Relaxed surfaces of Pd2ZrAl (Fm-3m)

Miller indices refer to the conventional cell with roughly a = 6.4 Å. A slab's termination, or an adsorbate's site, needn't be the most stable one. Unless it was free, the lattice is the bulk crystal's, which may come from another functional.

A (110) slab (4 Al, 8 Pd and 4 Zr atoms), relaxed in r2SCAN:
16
Lattice="4.5416 0 0 0 6.4228 0 0 0 21.8124" pbc="T T F"
Zr 0 0 7.384
Pd 2.271 1.664 7.643
Al 0 3.211 7.619
Pd 2.271 4.759 7.643
Al 2.271 0 9.711
Pd 0 1.486 9.673
Pd 0 4.937 9.673
Zr 2.271 3.211 9.819
Zr 0 0 11.993
Pd 2.271 1.725 12.139
Al 0 3.211 12.101
Pd 2.271 4.697 12.139
Al 2.271 0 14.194
Pd 0 1.548 14.17
Pd 0 4.875 14.17
Zr 2.271 3.211 14.428

A (110) slab with CO added as an adsorbate (8 Al, 1 C, 1 O, 16 Pd and 8 Zr atoms), relaxed in r2SCAN with the first 16 atoms held:
34
Lattice="4.5416 6.4228 0 -4.5416 6.4228 0 0 0 21.8124" pbc="T T F"
Zr 0 0 6.134
Zr 0 6.423 6.134
Al 0 3.211 6.369
Pd -2.271 4.759 6.393
Pd 2.271 4.759 6.393
Pd -2.271 8.087 6.393
Pd 2.271 8.087 6.393
Al 0 9.634 6.369
Pd 0 1.486 8.423
Pd 0 4.937 8.423
Pd 0 7.909 8.423
Pd 0 11.36 8.423
Al -2.271 6.423 8.461
Al 2.271 6.423 8.461
Zr -2.271 3.211 8.569
Zr 2.271 3.211 8.569
Zr -0.07 6.393 10.749
Al -0.076 3.213 10.833
Pd 2.231 4.699 10.832
Zr 4.469 6.453 10.753
Pd -2.314 8.149 10.835
Al -0.056 9.634 10.837
Pd -2.424 4.685 10.891
Pd 2.12 8.16 10.894
Pd -0.124 1.666 12.91
Pd -0.127 4.766 12.908
Al -2.372 6.445 12.914
Al 2.166 6.403 12.916
Pd -0.098 7.681 13.03
Pd -0.097 11.598 13.039
Zr -2.259 9.637 13.198
Zr 2.103 9.637 13.287
C -0.284 9.64 14.136
O 0.735 9.642 14.912

A (110) slab (8 Al, 16 Pd and 8 Zr atoms), relaxed in r2SCAN with the first 16 atoms held:
32
Lattice="4.5416 6.4228 0 -4.5416 6.4228 0 0 0 21.8124" pbc="T T F"
Zr 0 0 6.134
Zr 0 6.423 6.134
Al 0 3.211 6.369
Pd -2.271 4.759 6.393
Pd 2.271 4.759 6.393
Pd -2.271 8.087 6.393
Pd 2.271 8.087 6.393
Al 0 9.634 6.369
Pd 0 1.486 8.423
Pd 0 4.937 8.423
Pd 0 7.909 8.423
Pd 0 11.36 8.423
Al -2.271 6.423 8.461
Al 2.271 6.423 8.461
Zr -2.271 3.211 8.569
Zr 2.271 3.211 8.569
Zr -4.527 6.421 10.742
Zr 0.015 6.422 10.742
Al 0.014 3.21 10.849
Al 0.014 9.633 10.85
Pd -2.251 4.7 10.886
Pd 2.288 4.7 10.886
Pd -2.254 8.142 10.885
Pd 2.291 8.143 10.884
Pd 0.018 1.545 12.921
Pd 0.018 4.874 12.921
Al -2.254 6.421 12.941
Al 2.288 6.421 12.941
Pd 0.019 7.967 12.922
Pd 0.019 11.297 12.921
Zr -2.254 3.21 13.172
Zr -2.253 9.632 13.172

A (110) slab (7 Al, 14 Pd and 7 Zr atoms), relaxed in r2SCAN:
28
Lattice="4.5416 0 0 0 6.4228 0 0 0 28.6249" pbc="T T F"
Zr 0 0 7.373
Pd 2.271 1.658 7.614
Al 0 3.211 7.596
Pd 2.271 4.765 7.614
Al 2.271 0 9.682
Pd 0 1.482 9.672
Pd 0 4.94 9.672
Zr 2.271 3.211 9.774
Zr 0 0 12.009
Pd 2.271 1.647 12.039
Al 0 3.211 12.026
Pd 2.271 4.776 12.039
Al 2.271 0 14.312
Pd 0 1.541 14.312
Zr 2.271 3.211 14.312
Pd 0 4.882 14.312
Zr 0 0 16.616
Pd 2.271 1.647 16.586
Al 0 3.211 16.599
Pd 2.271 4.776 16.586
Al 2.271 0 18.943
Zr 2.271 3.211 18.851
Pd 0 1.482 18.952
Pd 0 4.94 18.952
Pd 2.271 1.658 21.011
Al 0 3.211 21.029
Pd 2.271 4.765 21.011
Zr 0 0 21.252

A (111) slab (8 Al, 16 Pd and 8 Zr atoms), relaxed in r2SCAN with the first 14 atoms held:
32
Lattice="4.5416 0 0 0 7.8663 0 0 0 29.8329" pbc="T T F"
Pd 0 0 12.135
Pd 2.271 3.933 12.135
Zr 0 2.622 13.062
Zr 2.271 6.555 13.062
Pd 2.271 1.311 13.989
Pd 0 5.244 13.989
Al 0 0 14.916
Al 2.271 3.933 14.916
Pd 0 2.622 15.843
Pd 2.271 6.555 15.843
Zr 2.271 1.311 16.771
Zr 0 5.244 16.771
Pd 0 0 17.698
Pd 2.271 3.933 17.698
Al 0 2.628 7.841
Pd 2.271 1.442 8.667
Pd 0 5.127 8.689
Zr 0 7.818 9.247
Zr 2.271 3.968 9.325
Pd 2.271 6.605 10.258
Pd 0 2.471 10.442
Al 2.271 1.271 11.229
Al 0 5.249 11.233
Al 0 2.662 18.603
Al 2.271 6.551 18.6
Pd 2.271 1.463 19.391
Pd 0 5.195 19.575
Zr 0 7.832 20.508
Zr 2.271 3.981 20.586
Pd 2.271 6.672 21.144
Pd 0 2.491 21.166
Al 2.271 1.305 21.991

A (331) slab (14 Al, 28 Pd and 14 Zr atoms), relaxed in r2SCAN with the first 22 atoms held:
56
Lattice="9.0833 0 0 2.2708 9.8982 0 0 0 25.3145" pbc="T T F"
Pd 2.271 8.856 10.815
Pd 6.812 8.856 10.815
Zr 4.542 7.293 11.184
Zr 9.083 7.293 11.184
Pd 2.271 5.731 11.552
Pd 6.812 5.731 11.552
Al 4.542 4.168 11.92
Al 9.083 4.168 11.92
Pd 2.271 2.605 12.289
Pd 6.812 2.605 12.289
Zr 4.542 1.042 12.657
Zr 9.083 1.042 12.657
Pd 4.542 9.377 13.026
Pd 9.083 9.377 13.026
Al 2.271 7.814 13.394
Al 6.812 7.814 13.394
Pd 4.542 6.252 13.762
Pd 9.083 6.252 13.762
Zr 2.271 4.689 14.131
Zr 6.812 4.689 14.131
Pd 4.542 3.126 14.499
Pd 9.083 3.126 14.499
Al 4.542 2.862 7.8
Pd 2.374 1.396 8.171
Pd 6.705 1.39 8.168
Zr 2.267 9.823 8.195
Zr 6.811 9.771 8.199
Pd 9.111 8.257 8.734
Pd 4.509 8.259 8.752
Al 2.291 6.777 9.081
Al 6.789 6.768 9.068
Pd 4.544 5.16 9.407
Pd 9.085 5.33 9.467
Zr 2.217 3.659 9.615
Zr 6.871 3.664 9.602
Pd 9.082 1.954 9.96
Pd 4.553 2.086 10.256
Al 2.267 0.485 10.483
Al 6.82 0.481 10.481
Al 2.275 1.599 14.831
Al 6.805 1.603 14.834
Pd 11.343 9.896 15.058
Pd 4.543 0.13 15.355
Zr 4.595 8.323 15.699
Zr 9.024 8.318 15.712
Pd 6.81 6.652 15.848
Pd 2.269 6.822 15.907
Al 4.521 5.205 16.234
Al 9.107 5.214 16.247
Pd 2.303 3.723 16.563
Pd 6.785 3.725 16.581
Pd 2.168 0.688 17.144
Pd 6.919 0.694 17.147
Zr 4.545 2.159 17.12
Zr 9.084 2.211 17.116
Al 2.27 9.12 17.515

A (211) slab (8 Al, 16 Pd and 8 Zr atoms), relaxed in r2SCAN with the first 16 atoms held:
32
Lattice="4.5416 0 0 0 11.1247 0 0 0 24.1774" pbc="T T F"
Pd 0 0.927 10.122
Zr 0 3.708 10.122
Pd 0 6.489 10.122
Al 0 9.271 10.122
Zr 2.271 0 11.433
Pd 2.271 2.781 11.433
Al 2.271 5.562 11.433
Pd 2.271 8.343 11.433
Al 0 1.854 12.744
Pd 0 4.635 12.744
Zr 0 7.416 12.744
Pd 0 10.198 12.744
Pd 2.271 0.927 14.055
Zr 2.271 3.708 14.055
Pd 2.271 6.489 14.055
Al 2.271 9.271 14.055
Zr 0 0.127 7.556
Pd 0 2.958 7.68
Al 0 5.703 7.688
Pd 0 8.467 7.728
Al 2.271 1.987 8.711
Zr 2.271 7.519 8.693
Pd 2.271 10.406 8.702
Pd 2.271 4.768 8.843
Pd 0 2.648 15.335
Al 0 5.429 15.466
Pd 0 8.135 15.475
Zr 0 11.022 15.485
Pd 2.271 10.074 16.45
Al 2.271 1.713 16.49
Pd 2.271 4.458 16.497
Zr 2.271 7.289 16.621
